Relaxed structures from a DFT study of an O vacancy near the interface of SiO2 on the polar faces of GaN

They can include metastable forms and reference structures, such as a clean host or a free molecule. Learned potentials proposed many of the starting structures, and made any amorphous part.

A reaction's end (Ga79H8N75O72Si33), relaxed in r2SCAN:
267
Lattice="11.4786 0 0 -0.4415 11.4701 0 0.483 -0.349 25.1699" pbc="T T T"
N 2.302 8.874 0.432
N 8.467 7.229 0.507
N 4.6 11.141 0.6
N 9.384 4.208 0.703
N 6.254 4.909 0.741
N 3.226 5.761 0.717
N 0.119 6.504 0.722
N 5.42 8.04 0.683
N 1.892 0.487 0.848
N 10.714 9.591 0.827
N 7.728 10.38 0.837
N 10.319 1.213 0.906
N 7.203 1.951 0.895
N 1.014 3.495 0.851
N 4.118 2.751 0.966
Ga 4.077 9.375 1.211
Ga 3.725 0.91 1.346
Ga 8.019 5.46 1.267
Ga 1.883 7.089 1.264
Ga 10.258 7.763 1.256
Ga 7.207 8.575 1.324
Ga 1.033 10.116 1.322
Ga 6.766 0.138 1.383
Ga 8.982 2.456 1.439
Ga 2.768 4.024 1.437
Ga 11.125 4.764 1.367
Ga 5.004 6.231 1.368
Ga 0.568 1.73 1.503
Ga 5.889 3.214 1.524
Ga 9.459 10.915 1.496
N 1.904 7.076 3.246
N 10.256 7.805 3.246
N 4.099 9.345 3.213
N 6.763 0.147 3.344
N 3.687 0.918 3.329
N 11.152 4.751 3.325
N 8.067 5.524 3.259
N 4.996 6.284 3.309
N 7.2 8.565 3.278
N 1.027 10.099 3.283
N 0.589 1.706 3.423
N 8.961 2.463 3.391
N 5.88 3.219 3.437
N 2.773 4.007 3.37
N 9.425 10.874 3.419
Ga 3.225 5.803 3.942
Ga 0.126 6.553 3.902
Ga 8.514 7.289 3.942
Ga 5.423 8.078 3.919
Ga 2.357 8.844 3.926
Ga 1.92 0.406 3.965
Ga 10.295 1.196 4.031
Ga 7.201 1.926 4.013
Ga 4.095 2.708 3.995
Ga 1.007 3.502 3.999
Ga 9.379 4.265 3.967
Ga 6.324 5.027 3.982
Ga 10.748 9.569 3.951
Ga 7.645 10.341 3.978
Ga 4.554 11.106 3.955
N 1.906 0.411 5.92
N 4.095 2.723 5.944
N 1.008 3.491 5.933
N 9.378 4.265 5.92
N 6.316 5.031 5.931
N 3.243 5.798 5.888
N 0.135 6.555 5.875
N 8.516 7.303 5.908
N 5.44 8.078 5.891
N 2.362 8.856 5.887
N 10.756 9.586 5.905
N 7.652 10.347 5.935
N 4.562 11.115 5.918
N 10.298 1.186 5.979
N 7.191 1.939 5.95
Ga 3.67 0.921 6.542
Ga 2.772 4.028 6.538
Ga 11.153 4.766 6.522
Ga 1.917 7.068 6.502
Ga 10.281 7.822 6.545
Ga 6.771 0.152 6.574
Ga 0.603 1.699 6.57
Ga 8.954 2.471 6.555
Ga 5.876 3.242 6.555
Ga 8.066 5.535 6.599
Ga 4.997 6.305 6.573
Ga 7.198 8.573 6.582
Ga 4.126 9.336 6.568
Ga 1.028 10.105 6.569
Ga 9.428 10.844 6.568
N 1.939 7.075 8.431
N 6.785 0.157 8.528
N 3.668 0.932 8.49
N 0.619 1.701 8.538
N 8.944 2.462 8.491
N 5.871 3.25 8.503
N 2.752 4.052 8.475
N 11.144 4.755 8.464
N 5.007 6.307 8.54
N 10.276 7.833 8.502
N 4.142 9.338 8.535
N 1.034 10.117 8.543
N 9.456 10.834 8.526
N 8.053 5.53 8.566
N 7.208 8.58 8.55
Ga 4.071 2.758 9.05
Ga 0.17 6.555 9.005
Ga 10.284 1.185 9.063
Ga 7.178 1.961 9.148
Ga 1.006 3.523 9.126
Ga 9.387 4.234 9.14
Ga 2.356 8.826 9.141
Ga 4.562 11.15 9.121
Ga 1.942 0.415 9.191
Ga 6.277 5.011 9.236
Ga 3.232 5.814 9.176
Ga 8.526 7.311 9.209
Ga 5.466 8.064 9.232
Ga 10.78 9.57 9.238
Ga 7.689 10.36 9.194
N 4.003 2.8 10.93
N 0.232 6.548 10.873
N 10.291 1.187 10.974
N 7.143 1.963 11.101
N 0.948 3.522 11.134
N 9.373 4.202 11.082
N 3.238 5.822 11.104
N 2.386 8.838 11.076
N 7.757 10.386 11.138
N 4.542 11.184 11.077
N 6.225 4.982 11.244
N 8.527 7.296 11.19
N 1.959 0.453 11.256
N 5.482 8.093 11.261
N 10.855 9.505 11.285
Ga 0.541 1.696 11.487
Ga 11.114 4.873 11.598
Ga 4.121 9.398 11.558
Ga 6.799 0.164 11.729
Ga 3.775 1.078 11.731
Ga 8.941 2.413 11.717
Ga 5.736 3.142 11.711
Ga 10.368 7.625 11.681
Ga 2.753 4.053 11.771
Ga 8.03 5.467 11.755
Ga 1.901 7.054 11.78
Ga 9.551 10.884 11.763
Ga 7.276 8.641 11.917
Ga 4.93 6.3 11.968
Ga 1.175 10.093 11.96
O 10.641 6.01 13.076
O 4.855 2.019 13.169
H 2.703 3.979 13.291
H 1.653 7.093 13.291
O 10.711 -0.023 13.378
O 8.853 1.879 13.444
O 6.017 11.136 13.413
O 8.162 5.297 13.541
O 2.144 10.137 13.563
O 7.419 8.925 13.718
O 4.803 6.306 13.798
Si 9.585 5.534 14.236
Si 9.674 0.807 14.335
Si 6.917 10.289 14.457
Si 4.871 2.33 14.79
O 6.067 3.441 14.927
O 10.058 4.172 14.942
O 3.278 8.116 14.914
Si 2.661 9.624 15.038
O 8.199 11.181 14.956
Si 3.951 6.656 15.129
O 3.465 2.967 15.252
O 2.766 5.531 15.327
O 9.607 6.763 15.288
O 10.534 1.62 15.455
O 5.092 0.977 15.628
O 0.927 3.515 15.63
O 5.877 10.072 15.694
Si 10.85 3.148 15.908
Si 2.439 4.043 15.889
H 1.706 0.95 16.028
O 7.375 5.706 16.041
Si 4.462 10.85 15.972
O 1.452 9.551 16.132
Si 6.765 4.182 16.193
Si 8.496 6.846 16.447
O 4.81 6.71 16.544
H 2.108 0.893 16.649
O 8.141 8.421 16.666
O 7.884 3.168 16.752
O 10.457 9.804 16.827
O 5.6 4.348 17.312
Si 0.485 9.549 17.418
O 10.346 3.293 17.462
O 2.595 4.068 17.477
Si 8.984 9.561 17.476
O 4.128 10.714 17.554
O 8.06 10.872 17.689
Si 5.27 5.847 17.861
O 9.113 6.381 17.87
Si 8.833 3.112 18.072
O 0.56 8.128 18.224
O 0.912 10.734 18.466
O 6.604 6.327 18.699
O 8.61 1.722 18.849
Si 2.718 4.813 18.887
O 4.049 5.747 18.908
Si 4.853 -0.221 19.049
Si 7.988 0.237 18.992
O 9.358 9.104 18.994
O 6.396 0.24 19.126
O 8.372 4.276 19.116
Si 8.144 5.884 19.075
O 1.437 5.763 19.154
O 3.982 1.129 19.288
Si 0.993 7.269 19.538
O 2.843 3.605 19.931
Si 1.171 -0.206 20
O 4.026 10.024 20.061
O 2.28 7.99 20.204
O 1.625 1.329 20.256
Si 3.092 2.057 20.282
Si 9.412 10.037 20.327
O 8.107 10.981 20.337
O 10.66 11.059 20.393
O 8.612 6.555 20.461
O 11.235 7.118 20.601
Si 2.845 9.323 20.931
O 1.621 10.378 21.011
Si 9.783 7.325 21.28
O 9.491 8.909 21.465
O 3.92 2.18 21.665
O 5.343 0.049 22.33
O 3.221 8.898 22.458
Si 4.826 1.489 22.797
O 9.678 6.744 22.818
O 5.735 8.977 23.399
O 6.051 2.253 23.548
O 4.919 4.477 23.507
O 11.075 4.592 23.543
O 1.092 7.673 23.526
O 9.78 2.238 23.621
O 8.37 4.424 23.63
O 2.331 5.074 23.558
O 6.988 6.58 23.648
O 1.129 1.211 23.73
O 7.799 -0.233 23.794
O 4.294 6.922 23.801
O 8.339 8.649 23.82
Si 2.276 8.714 23.78
Ga 5.611 10.718 23.771
O 9.926 10.667 23.816
Ga 0.759 5.915 23.93
Si 8.545 7.063 23.932
O 1.657 10.225 23.86
O 3.708 1.057 23.96
Si 9.797 3.778 24.047
Ga 6.609 4.016 23.958
Ga 10.865 0.908 24.102
Si 3.783 5.401 24.089
Si 5.75 7.577 24.081
Si 8.458 10.184 24.234
Si 2.319 0.3 24.259
H 7.662 1.57 25.038
H 1.504 3.092 24.997
H 11.141 9.36 24.98
H 4.677 2.427 25.12

A reaction's end (Ga79H8N75O72Si33), relaxed in r2SCAN:
267
Lattice="11.4786 0 0 -0.4415 11.4701 0 0.483 -0.349 25.1699" pbc="T T T"
N 2.282 8.885 0.424
N 8.445 7.212 0.536
N 4.588 11.139 0.589
N 9.373 4.202 0.708
N 3.215 5.77 0.708
N 0.105 6.506 0.71
N 5.398 8.044 0.675
N 1.879 0.489 0.841
N 1.002 3.499 0.846
N 6.241 4.91 0.756
N 10.692 9.583 0.833
N 10.308 1.208 0.9
N 7.189 1.952 0.9
N 7.713 10.384 0.859
N 4.098 2.752 0.96
Ga 1.868 7.099 1.242
Ga 4.056 9.378 1.195
Ga 3.708 0.908 1.32
Ga 8.007 5.447 1.277
Ga 10.241 7.757 1.251
Ga 7.187 8.576 1.318
Ga 1.013 10.121 1.304
Ga 6.747 0.139 1.372
Ga 8.973 2.448 1.428
Ga 2.755 4.03 1.42
Ga 11.115 4.766 1.353
Ga 4.99 6.237 1.36
Ga 0.557 1.73 1.484
Ga 5.87 3.21 1.519
Ga 9.447 10.916 1.494
N 1.892 7.077 3.236
N 10.245 7.803 3.245
N 4.087 9.347 3.208
N 6.748 0.149 3.341
N 3.675 0.919 3.317
N 11.142 4.752 3.318
N 8.056 5.519 3.266
N 4.984 6.287 3.306
N 7.185 8.563 3.278
N 1.014 10.1 3.276
N 0.578 1.707 3.413
N 8.95 2.461 3.387
N 5.867 3.218 3.437
N 2.763 4.009 3.36
N 9.414 10.874 3.421
Ga 1.909 0.407 3.945
Ga 3.212 5.804 3.926
Ga 0.117 6.552 3.888
Ga 8.502 7.288 3.929
Ga 5.409 8.081 3.908
Ga 2.344 8.846 3.909
Ga 10.738 9.568 3.936
Ga 4.54 11.108 3.94
Ga 10.287 1.197 4.017
Ga 7.19 1.926 4
Ga 4.08 2.707 3.981
Ga 0.997 3.503 3.982
Ga 9.372 4.262 3.956
Ga 6.31 5.025 3.971
Ga 7.632 10.343 3.961
N 1.898 0.412 5.91
N 7.182 1.94 5.943
N 4.085 2.723 5.938
N 1.002 3.491 5.922
N 9.373 4.265 5.913
N 6.308 5.029 5.924
N 3.234 5.796 5.878
N 0.13 6.552 5.868
N 8.508 7.303 5.899
N 5.43 8.079 5.888
N 2.354 8.857 5.879
N 10.748 9.585 5.897
N 7.642 10.35 5.925
N 4.551 11.117 5.913
N 10.29 1.188 5.972
Ga 3.66 0.923 6.528
Ga 0.597 1.701 6.549
Ga 8.945 2.474 6.538
Ga 5.867 3.241 6.539
Ga 2.762 4.027 6.525
Ga 11.148 4.763 6.509
Ga 1.91 7.067 6.483
Ga 10.274 7.819 6.523
Ga 1.019 10.107 6.548
Ga 9.418 10.846 6.543
Ga 6.762 0.153 6.557
Ga 8.06 5.534 6.58
Ga 4.988 6.302 6.553
Ga 7.192 8.574 6.558
Ga 4.117 9.339 6.552
N 1.939 7.074 8.417
N 6.78 0.16 8.52
N 3.662 0.934 8.486
N 0.615 1.702 8.523
N 8.935 2.467 8.478
N 5.864 3.249 8.494
N 2.744 4.048 8.47
N 11.143 4.75 8.457
N 5.002 6.301 8.525
N 10.273 7.828 8.483
N 7.209 8.583 8.531
N 4.138 9.342 8.533
N 1.026 10.118 8.532
N 9.446 10.836 8.506
N 8.05 5.53 8.551
Ga 10.279 1.191 9.031
Ga 4.067 2.761 9.038
Ga 0.169 6.553 8.981
Ga 7.174 1.964 9.133
Ga 1 3.517 9.124
Ga 9.384 4.238 9.125
Ga 2.347 8.825 9.116
Ga 4.56 11.158 9.104
Ga 1.93 0.42 9.171
Ga 6.28 5.008 9.214
Ga 3.227 5.809 9.157
Ga 8.524 7.309 9.183
Ga 5.472 8.056 9.19
Ga 10.764 9.567 9.2
Ga 7.683 10.364 9.173
N 0.24 6.55 10.85
N 10.278 1.198 10.935
N 4.006 2.801 10.927
N 7.139 1.966 11.094
N 0.944 3.511 11.146
N 9.374 4.212 11.073
N 3.24 5.816 11.091
N 2.384 8.842 11.067
N 7.751 10.391 11.126
N 4.544 11.186 11.082
N 6.235 4.979 11.226
N 8.526 7.296 11.163
N 5.497 8.084 11.22
N 10.83 9.502 11.246
N 1.952 0.45 11.251
Ga 0.517 1.681 11.515
Ga 4.141 9.379 11.465
Ga 11.117 4.878 11.584
Ga 6.803 0.171 11.724
Ga 3.767 1.085 11.706
Ga 8.941 2.422 11.694
Ga 5.739 3.148 11.701
Ga 8.034 5.474 11.749
Ga 10.365 7.619 11.657
Ga 9.549 10.901 11.72
Ga 2.75 4.05 11.772
Ga 1.902 7.048 11.755
Ga 4.942 6.295 11.921
Ga 7.285 8.636 11.884
Ga 1.126 10.089 11.884
O 10.644 6.064 13.042
O 4.84 2.045 13.198
O 10.793 0.056 13.296
H 2.731 3.972 13.296
H 1.665 7.077 13.272
O 8.874 1.888 13.422
O 6.064 11.175 13.433
O 8.18 5.356 13.539
O 1.863 10.041 13.602
O 4.855 6.325 13.75
O 7.425 8.922 13.691
Si 9.615 5.566 14.22
Si 9.747 0.84 14.291
Si 7.005 10.308 14.419
Si 4.908 2.442 14.792
O 10.126 4.174 14.837
O 3.363 8.147 14.828
O 6.061 3.591 14.862
O 8.309 11.165 14.893
Si 2.413 9.415 14.95
Si 4.025 6.657 15.087
H 3.539 10.566 15.247
O 2.838 5.549 15.299
O 9.691 6.757 15.31
O 10.597 1.646 15.412
O 3.5 2.974 15.364
O 0.973 3.54 15.618
O 5.298 1.132 15.678
O 5.992 10.13 15.713
Si 10.89 3.18 15.864
Si 2.462 4.093 15.938
O 7.439 5.768 16.038
Si 4.777 11.073 16.137
Si 6.79 4.266 16.16
O 1.517 9.426 16.233
O 4.883 6.795 16.477
Si 8.58 6.881 16.47
O 7.875 3.191 16.662
O 8.239 8.458 16.662
O 10.554 9.809 16.877
O 5.612 4.435 17.268
O 10.332 3.363 17.384
O 2.518 4.235 17.517
Si 9.078 9.579 17.52
Si 0.538 9.493 17.554
O 4.221 10.82 17.588
O 8.133 10.881 17.682
Si 5.305 5.941 17.824
O 9.161 6.411 17.901
Si 8.826 3.137 17.991
O 0.534 8.013 18.244
O 1.122 10.588 18.552
O 6.638 6.401 18.658
O 8.613 1.76 18.766
O 4.062 5.918 18.835
Si 8.108 0.251 19.003
O 8.318 4.279 19.024
Si 2.781 4.918 18.952
O 9.416 9.116 19.031
H 11.448 0.731 19.097
Si 8.149 5.888 19.061
Si 4.941 -0.19 19.158
O 6.515 0.17 19.172
O 4.135 1.185 19.386
O 1.515 5.814 19.398
Si 0.964 7.319 19.657
Si 1.041 0.033 19.917
O 3.133 3.7 19.911
O 4.108 9.994 20.059
O 1.706 1.553 20.293
Si 3.193 2.137 20.334
O 2.138 8.2 20.306
O 8.336 11.104 20.337
Si 9.504 9.985 20.423
O 8.588 6.43 20.5
O 11.163 7.147 20.664
O 10.922 10.606 20.77
Si 2.796 9.546 20.948
O 1.824 10.797 20.974
Si 9.697 7.283 21.32
O 9.203 8.807 21.481
O 3.997 2.287 21.737
O 5.412 0.097 22.298
O 3.194 9.048 22.481
Si 4.85 1.499 22.823
O 9.655 6.714 22.866
O 5.738 8.97 23.373
O 4.927 4.5 23.507
O 1.104 7.653 23.498
O 9.755 2.225 23.634
O 6.041 2.251 23.647
O 8.363 4.423 23.646
O 11.074 4.568 23.551
O 2.323 5.056 23.558
O 6.964 6.565 23.661
Ga 5.6 10.708 23.743
O 7.789 -0.243 23.813
O 1.118 1.247 23.754
O 4.264 6.938 23.781
Si 2.237 8.745 23.757
O 9.911 10.646 23.832
O 3.715 0.973 23.942
Ga 0.751 5.906 23.91
O 8.314 8.627 23.894
O 1.524 10.212 23.9
Ga 6.602 4.026 23.976
Si 8.519 7.04 23.966
Ga 10.855 0.892 24.079
Si 9.788 3.767 24.05
Si 3.773 5.409 24.075
Si 5.727 7.577 24.067
Si 2.29 0.288 24.237
Si 8.444 10.173 24.253
H 7.638 1.576 25.043
H 1.489 3.092 24.991
H 11.12 9.361 24.986
H 4.686 2.435 25.116

A reaction's end (Ga79H8N75O72Si33), relaxed in HSE06:
267
Lattice="11.4786 0 0 -0.4415 11.4701 0 0.483 -0.349 25.1699" pbc="T T T"
N 2.31 8.878 0.446
N 8.472 7.235 0.513
N 4.606 11.146 0.614
N 9.392 4.213 0.711
N 6.259 4.91 0.749
N 3.235 5.763 0.725
N 0.128 6.507 0.734
N 5.426 8.043 0.696
N 10.721 9.595 0.836
N 1.901 0.488 0.86
N 10.324 1.218 0.916
N 7.209 1.955 0.906
N 1.021 3.498 0.862
N 7.733 10.382 0.853
N 4.124 2.752 0.974
Ga 4.085 9.379 1.22
Ga 8.024 5.464 1.268
Ga 1.891 7.092 1.271
Ga 10.266 7.767 1.262
Ga 7.213 8.577 1.33
Ga 1.039 10.118 1.328
Ga 6.771 0.142 1.392
Ga 3.731 0.913 1.357
Ga 8.989 2.461 1.445
Ga 2.776 4.025 1.441
Ga 11.132 4.767 1.375
Ga 5.011 6.233 1.373
Ga 0.574 1.732 1.507
Ga 5.893 3.217 1.53
Ga 9.466 10.919 1.501
N 4.105 9.348 3.22
N 3.692 0.921 3.337
N 11.158 4.755 3.331
N 8.073 5.528 3.26
N 5.002 6.288 3.313
N 1.911 7.079 3.251
N 10.263 7.809 3.25
N 7.206 8.567 3.283
N 1.034 10.102 3.288
N 6.769 0.151 3.352
N 0.595 1.709 3.427
N 8.967 2.468 3.396
N 5.886 3.223 3.442
N 2.78 4.011 3.374
N 9.431 10.877 3.423
Ga 3.231 5.807 3.944
Ga 0.132 6.558 3.904
Ga 8.52 7.292 3.943
Ga 5.429 8.082 3.921
Ga 2.363 8.848 3.929
Ga 1.925 0.409 3.967
Ga 10.302 1.2 4.032
Ga 7.207 1.931 4.014
Ga 4.101 2.712 3.997
Ga 1.013 3.505 4.001
Ga 9.385 4.27 3.968
Ga 6.33 5.031 3.982
Ga 10.754 9.573 3.952
Ga 7.652 10.345 3.978
Ga 4.56 11.109 3.958
N 1.911 0.415 5.921
N 4.101 2.727 5.944
N 1.014 3.495 5.934
N 9.383 4.269 5.92
N 6.323 5.036 5.929
N 3.248 5.803 5.887
N 0.141 6.559 5.875
N 8.523 7.307 5.907
N 5.446 8.082 5.892
N 2.368 8.86 5.888
N 10.762 9.589 5.905
N 7.659 10.351 5.934
N 4.567 11.119 5.919
N 10.304 1.19 5.979
N 7.198 1.944 5.95
Ga 3.674 0.925 6.538
Ga 2.777 4.033 6.533
Ga 11.158 4.771 6.518
Ga 1.921 7.071 6.501
Ga 10.286 7.826 6.543
Ga 6.777 0.156 6.568
Ga 0.608 1.702 6.568
Ga 8.961 2.476 6.552
Ga 5.882 3.247 6.551
Ga 8.072 5.539 6.596
Ga 5.003 6.308 6.569
Ga 7.204 8.576 6.577
Ga 4.131 9.339 6.566
Ga 1.033 10.109 6.566
Ga 9.434 10.848 6.564
N 1.942 7.079 8.428
N 6.791 0.162 8.52
N 3.673 0.937 8.483
N 0.625 1.705 8.538
N 8.95 2.466 8.486
N 5.876 3.255 8.497
N 2.757 4.057 8.469
N 11.148 4.76 8.458
N 5.012 6.31 8.533
N 10.281 7.838 8.499
N 7.213 8.583 8.543
N 4.147 9.341 8.533
N 1.038 10.121 8.537
N 9.461 10.838 8.521
N 8.057 5.535 8.562
Ga 4.076 2.763 9.038
Ga 0.173 6.559 9
Ga 10.289 1.188 9.056
Ga 7.184 1.966 9.137
Ga 1.011 3.532 9.116
Ga 9.392 4.239 9.133
Ga 2.358 8.83 9.134
Ga 4.568 11.156 9.108
Ga 1.949 0.416 9.184
Ga 6.282 5.016 9.23
Ga 3.237 5.818 9.167
Ga 8.531 7.316 9.202
Ga 5.474 8.064 9.22
Ga 10.784 9.575 9.233
Ga 7.693 10.364 9.183
N 4.008 2.804 10.917
N 0.231 6.553 10.868
N 10.3 1.192 10.968
N 7.146 1.968 11.088
N 0.949 3.531 11.12
N 9.377 4.206 11.073
N 3.243 5.828 11.094
N 2.391 8.846 11.07
N 7.76 10.393 11.123
N 4.544 11.188 11.062
N 1.965 0.457 11.249
N 6.229 4.987 11.237
N 8.53 7.302 11.182
N 5.487 8.095 11.245
N 10.858 9.509 11.275
Ga 0.552 1.707 11.456
Ga 4.131 9.4 11.519
Ga 11.114 4.88 11.59
Ga 6.803 0.169 11.71
Ga 3.78 1.084 11.716
Ga 8.945 2.416 11.703
Ga 5.739 3.146 11.695
Ga 8.035 5.472 11.746
Ga 10.369 7.633 11.669
Ga 2.756 4.058 11.752
Ga 1.904 7.059 11.765
Ga 9.553 10.888 11.752
Ga 7.278 8.65 11.903
Ga 4.932 6.304 11.96
Ga 1.176 10.096 11.958
O 10.634 6.015 13.069
O 4.841 2.034 13.158
H 2.702 3.972 13.278
H 1.646 7.097 13.28
O 10.681 -0.041 13.377
O 8.856 1.882 13.425
O 6.011 11.151 13.392
O 8.165 5.3 13.53
O 2.102 10.12 13.579
O 7.408 8.948 13.7
O 4.784 6.32 13.788
Si 9.583 5.535 14.23
Si 9.658 0.807 14.324
Si 6.9 10.306 14.44
Si 4.848 2.325 14.781
O 6.047 3.427 14.94
O 10.058 4.175 14.936
O 3.256 8.106 14.925
Si 2.633 9.609 15.042
O 8.17 11.201 14.953
Si 3.935 6.65 15.124
O 3.445 2.962 15.248
O 2.755 5.52 15.311
O 9.591 6.753 15.291
O 10.525 1.622 15.436
O 5.05 0.963 15.604
O 0.913 3.512 15.634
O 5.853 10.076 15.666
Si 10.837 3.144 15.901
Si 2.423 4.041 15.884
H 1.64 0.913 15.996
O 7.361 5.69 16.041
Si 4.438 10.841 15.963
O 1.437 9.531 16.146
Si 6.749 4.17 16.201
O 4.794 6.689 16.539
Si 8.482 6.826 16.451
H 2.05 0.883 16.614
O 8.131 8.398 16.681
O 7.869 3.16 16.757
O 10.445 9.773 16.833
O 5.59 4.337 17.32
Si 0.47 9.527 17.426
O 10.328 3.279 17.453
O 2.58 4.081 17.469
Si 8.975 9.539 17.484
O 4.131 10.711 17.55
O 8.055 10.85 17.694
Si 5.259 5.836 17.859
O 9.096 6.354 17.869
Si 8.821 3.098 18.071
O 0.557 8.111 18.237
O 0.887 10.719 18.467
O 6.593 6.31 18.699
O 8.598 1.707 18.84
Si 2.712 4.804 18.888
O 4.04 5.738 18.908
Si 4.854 -0.24 19.049
Si 7.985 0.221 18.991
O 9.355 9.096 19.001
O 6.396 0.213 19.133
O 8.363 4.257 19.12
Si 8.13 5.863 19.075
O 1.433 5.747 19.175
O 3.988 1.108 19.298
Si 0.985 7.253 19.55
O 2.846 3.583 19.914
Si 1.166 -0.22 19.999
O 4.022 10.003 20.055
O 1.628 1.313 20.25
O 2.269 7.975 20.216
Si 3.093 2.04 20.279
Si 9.41 10.029 20.33
O 8.112 10.979 20.336
O 10.662 11.041 20.408
O 8.604 6.539 20.456
O 11.223 7.106 20.606
Si 2.842 9.308 20.93
O 1.625 10.367 21.001
Si 9.768 7.314 21.276
O 9.475 8.896 21.462
O 3.913 2.172 21.665
O 5.351 0.061 22.349
O 3.218 8.892 22.458
Si 4.821 1.496 22.801
O 9.659 6.746 22.817
O 5.732 8.984 23.422
O 4.937 4.513 23.504
O 1.107 7.674 23.549
O 6.034 2.273 23.552
O 9.799 2.252 23.63
O 8.375 4.427 23.648
O 11.074 4.611 23.557
O 2.345 5.079 23.571
O 6.988 6.59 23.662
O 7.803 -0.229 23.821
O 1.134 1.203 23.752
O 4.292 6.939 23.823
Si 2.291 8.713 23.791
O 8.337 8.656 23.834
Ga 5.616 10.726 23.785
O 9.923 10.672 23.84
Ga 0.775 5.916 23.943
Si 8.543 7.071 23.94
O 1.681 10.225 23.873
O 3.709 1.062 23.967
Ga 6.612 4.025 23.963
Ga 10.868 0.912 24.111
Si 9.804 3.789 24.058
Si 3.793 5.413 24.099
Si 5.753 7.585 24.097
Si 2.329 0.3 24.273
Si 8.459 10.187 24.254
H 1.511 3.093 25.01
H 11.148 9.366 24.991
H 7.669 1.57 25.052
H 4.685 2.419 25.129
